Relaxed point defects in GeSe2 (Fdd2)

Each is one defect in a periodic cell, named by the atoms that it adds and removes. Nearby atoms may have rearranged, and its site needn't be the most stable one. Unless it was free, the lattice is the bulk crystal's, which may come from another functional.

One Se vacancy (Ge18Se35, charge +2), loosely relaxed in r2SCAN+rVV10:
53
Lattice="12.3823 0 0 6.1911 0 -10.7439 6.1911 11.8356 0" pbc="T T T"
Ge 10.718 8.406 -10.701
Se 11.262 6.171 -10.312
Se 19.643 5.398 -10.024
Se 13.241 3.206 -9.554
Se 17.881 8.694 -9.351
Se 11.694 9.949 -9.201
Ge 11.001 2.59 -9.127
Ge 9.378 5.791 -8.888
Ge 20.16 9.132 -8.941
Se 10.668 0.293 -8.78
Se 20.739 11.255 -8.086
Se 16.267 2.772 -7.6
Se 14.763 9.025 -7.573
Se 9.915 3.95 -7.511
Se 8.823 7.575 -7.444
Ge 13.988 3.323 -7.301
Ge 18.61 11.792 -7.19
Ge 17.035 8.57 -7.136
Se 13.533 5.508 -6.539
Se 17.544 6.386 -6.414
Se 12.786 1.873 -5.842
Se 11.703 8.824 -5.841
Se 6.928 3.067 -5.715
Se 17.9 10.172 -5.605
Ge 4.633 2.624 -5.361
Ge 15.507 5.927 -5.293
Ge 13.983 9.213 -5.344
Se 4.161 0.448 -4.59
Se 14.427 11.363 -4.475
Se 8.497 9.043 -4.11
Se 9.928 2.816 -3.815
Se 16.043 4.144 -3.819
Se 14.936 7.676 -3.796
Ge 10.807 8.597 -3.674
Ge 7.625 3.257 -3.465
Ge 12.347 11.786 -3.407
Se 11.126 6.336 -3.11
Se 7.15 5.424 -2.636
Se 13.036 2.99 -2.393
Se 17.78 9.337 -2.067
Se 11.657 10.016 -1.964
Se 6.748 1.696 -1.897
Ge 7.882 9.323 -1.878
Ge 9.252 5.992 -1.709
Ge 10.781 2.812 -1.616
Se 8.087 11.536 -1.012
Se 3.891 2.674 -0.639
Ge 14.187 3.625 -0.5
Se 14.668 8.889 -0.458
Ge 18.2 11.218 -0.451
Se 8.674 7.813 -0.278
Se 10.314 0.936 -0.244
Se 10.049 4.452 -0.086

One Se vacancy (Ge18Se35), relaxed in r2SCAN+rVV10:
53
Lattice="12.3823 0 0 6.1911 0 -10.7439 6.1911 11.8356 0" pbc="T T T"
Ge 6.255 0.147 -10.611
Ge 7.974 3.535 -10.566
Se 11.123 6.283 -10.362
Se 17.761 8.654 -9.494
Se 13.235 2.884 -9.38
Ge 9.141 5.529 -9.213
Se 11.78 10.1 -9.242
Se 6.929 1.915 -9.11
Ge 10.945 2.479 -9.043
Ge 20.045 8.996 -9.037
Se 10.451 0.308 -8.28
Se 20.645 11.079 -8.071
Se 8.486 7.235 -7.663
Se 14.654 8.933 -7.667
Se 16.243 2.758 -7.59
Se 9.99 4.047 -7.535
Ge 16.936 8.47 -7.277
Ge 13.952 3.13 -7.141
Ge 18.597 11.671 -7.028
Se 17.376 6.268 -6.57
Se 13.388 5.307 -6.4
Se 7.028 3.096 -5.803
Se 11.589 8.779 -5.826
Se 13.006 1.612 -5.56
Se 17.867 9.903 -5.621
Ge 4.734 2.667 -5.39
Ge 13.89 9.161 -5.439
Ge 15.418 5.849 -5.302
Se 14.434 11.332 -4.665
Se 4.263 0.489 -4.643
Se 8.506 9.08 -4.07
Se 10.156 3.018 -3.937
Se 14.834 7.647 -3.861
Se 16.125 4.142 -3.809
Ge 7.838 3.347 -3.589
Ge 10.784 8.674 -3.598
Ge 6.267 0.042 -3.477
Se 7.29 5.534 -2.899
Se 11.28 6.54 -2.741
Se 17.751 8.924 -2.299
Se 6.92 1.804 -2.021
Se 13.183 3.539 -2.005
Se 11.756 10.155 -2.008
Ge 7.654 9.327 -1.868
Ge 10.91 2.913 -1.673
Ge 9.232 6.06 -1.648
Se 8.196 11.516 -1.146
Se 10.443 0.695 -0.99
Se 3.917 2.698 -0.501
Se 14.676 9.013 -0.508
Se 8.5 7.818 -0.234
Se 9.853 4.359 -0.114
Ge 4.582 8.591 -0.09

One Se vacancy (Ge18Se35, charge -2), loosely relaxed in r2SCAN+rVV10:
53
Lattice="12.3823 0 0 6.1911 0 -10.7439 6.1911 11.8356 0" pbc="T T T"
Ge 11.002 8.456 -10.665
Ge 6.21 0.078 -10.591
Ge 19.825 3.713 -10.39
Se 11.629 6.46 -9.702
Se 13.006 3.033 -9.394
Se 17.917 8.722 -9.399
Ge 9.217 5.893 -9.185
Se 11.798 10.113 -9.177
Se 6.826 1.642 -9.003
Ge 10.684 2.706 -8.924
Ge 20.214 9.074 -8.862
Se 20.568 11.354 -8.288
Se 10.324 0.453 -8.212
Se 16.162 2.827 -7.692
Se 14.777 8.922 -7.665
Se 9.845 4.24 -7.376
Se 8.633 7.554 -7.302
Ge 13.878 3.247 -7.216
Ge 17.067 8.54 -7.208
Ge 12.37 0.014 -7.104
Se 13.47 5.454 -6.467
Se 17.533 6.363 -6.402
Se 6.929 3.09 -5.907
Se 11.647 8.716 -5.914
Se 13.012 1.741 -5.583
Se 17.955 10.076 -5.621
Ge 4.644 2.622 -5.494
Ge 13.93 9.163 -5.466
Ge 15.481 5.887 -5.29
Se 4.198 0.4 -4.809
Se 14.391 11.377 -4.762
Se 10.021 2.831 -4.055
Se 8.547 9.018 -4.089
Se 16.067 4.076 -3.86
Se 14.877 7.689 -3.844
Ge 7.739 3.294 -3.682
Ge 10.83 8.547 -3.693
Ge 6.189 0 -3.579
Se 7.273 5.511 -2.987
Se 11.288 6.344 -2.963
Se 17.861 8.767 -2.194
Se 6.693 1.813 -2.125
Se 13.105 3.154 -2.079
Se 11.842 10.031 -2.12
Ge 7.758 9.276 -1.857
Ge 10.858 2.668 -1.827
Ge 9.267 5.943 -1.764
Se 8.194 11.473 -1.123
Se 10.376 0.485 -1.04
Se 3.564 2.946 -0.312
Se 9.748 4.15 -0.304
Se 8.8 7.772 -0.328
Se 14.852 8.758 -0.334

One Se vacancy (Ge18Se35, charge -1, atomic moments summing to 0.7 μB), relaxed in r2SCAN+rVV10:
53
Lattice="12.3823 0 0 6.1911 0 -10.7439 6.1911 11.8356 0" pbc="T T T"
Ge 10.911 8.527 -10.717
Ge 6.242 0.118 -10.61
Ge 20.111 3.627 -10.483
Se 11.438 6.435 -9.826
Se 13.089 2.993 -9.406
Se 17.837 8.749 -9.42
Se 11.793 10.139 -9.199
Se 6.864 1.77 -9.059
Ge 9.148 5.779 -9.139
Ge 10.791 2.615 -8.977
Ge 20.131 9.054 -8.908
Se 10.384 0.405 -8.222
Se 20.623 11.263 -8.191
Se 16.203 2.807 -7.665
Se 14.734 8.918 -7.651
Se 9.885 4.154 -7.443
Se 8.502 7.427 -7.393
Ge 13.917 3.216 -7.207
Ge 17.024 8.523 -7.214
Ge 18.592 11.79 -7.067
Se 13.455 5.419 -6.483
Se 17.5 6.343 -6.434
Se 6.963 3.075 -5.875
Se 11.619 8.718 -5.886
Se 13.024 1.716 -5.585
Se 17.929 10.027 -5.604
Ge 4.674 2.622 -5.464
Ge 13.904 9.156 -5.448
Ge 15.458 5.885 -5.304
Se 4.205 0.416 -4.763
Se 14.394 11.365 -4.755
Se 8.531 9.042 -4.077
Se 10.064 2.904 -4.012
Se 16.079 4.093 -3.866
Se 14.843 7.667 -3.841
Ge 7.761 3.307 -3.652
Ge 10.813 8.588 -3.659
Ge 6.209 0.013 -3.56
Se 7.255 5.516 -2.973
Se 11.266 6.414 -2.862
Se 17.805 8.844 -2.223
Se 6.769 1.798 -2.094
Se 13.137 3.334 -2.067
Se 11.831 10.066 -2.094
Ge 7.713 9.294 -1.857
Ge 10.881 2.772 -1.774
Ge 9.222 5.983 -1.727
Se 10.432 0.558 -1.064
Se 8.219 11.479 -1.118
Se 3.728 2.797 -0.41
Se 14.772 8.799 -0.373
Se 8.651 7.774 -0.28
Se 9.755 4.213 -0.247

One Se vacancy (Ge18Se35, charge +1, atomic moments summing to 0.6 μB), loosely relaxed in r2SCAN+rVV10:
53
Lattice="12.3823 0 0 6.1911 0 -10.7439 6.1911 11.8356 0" pbc="T T T"
Ge 20.066 3.188 -10.734
Ge 10.727 8.397 -10.662
Se 11.274 6.174 -10.295
Se 19.668 5.454 -10.072
Se 13.193 3.134 -9.531
Se 17.879 8.735 -9.333
Se 11.66 10.009 -9.2
Ge 10.926 2.596 -9.106
Ge 9.318 5.789 -8.928
Ge 20.168 9.135 -8.933
Se 10.59 0.32 -8.615
Se 20.714 11.28 -8.111
Se 16.251 2.779 -7.633
Se 14.772 9.005 -7.566
Se 9.947 4.029 -7.47
Se 8.9 7.625 -7.464
Ge 13.968 3.295 -7.302
Ge 17.048 8.568 -7.124
Ge 18.608 11.81 -7.139
Se 13.538 5.493 -6.556
Se 17.537 6.378 -6.406
Se 12.864 1.854 -5.761
Se 6.931 3.101 -5.812
Se 11.718 8.824 -5.835
Se 17.931 10.146 -5.574
Ge 4.648 2.634 -5.405
Ge 15.498 5.902 -5.287
Ge 13.997 9.203 -5.339
Se 4.212 0.426 -4.703
Se 14.456 11.361 -4.492
Se 8.52 9.02 -4.109
Se 9.972 2.847 -3.936
Se 16.034 4.106 -3.829
Se 14.906 7.647 -3.783
Ge 10.832 8.602 -3.66
Ge 7.675 3.282 -3.574
Ge 12.37 11.83 -3.452
Se 11.238 6.379 -3.01
Se 7.218 5.463 -2.757
Se 13.109 3.074 -2.277
Se 17.782 9.288 -2.054
Se 6.707 1.796 -1.998
Se 11.681 10.072 -1.989
Ge 7.884 9.307 -1.876
Ge 10.848 2.812 -1.742
Ge 9.283 5.994 -1.73
Se 8.069 11.538 -1.056
Se 3.786 2.784 -0.523
Ge 18.184 11.215 -0.487
Se 10.28 0.931 -0.382
Se 14.675 8.869 -0.448
Se 8.69 7.802 -0.279
Se 9.999 4.38 -0.161
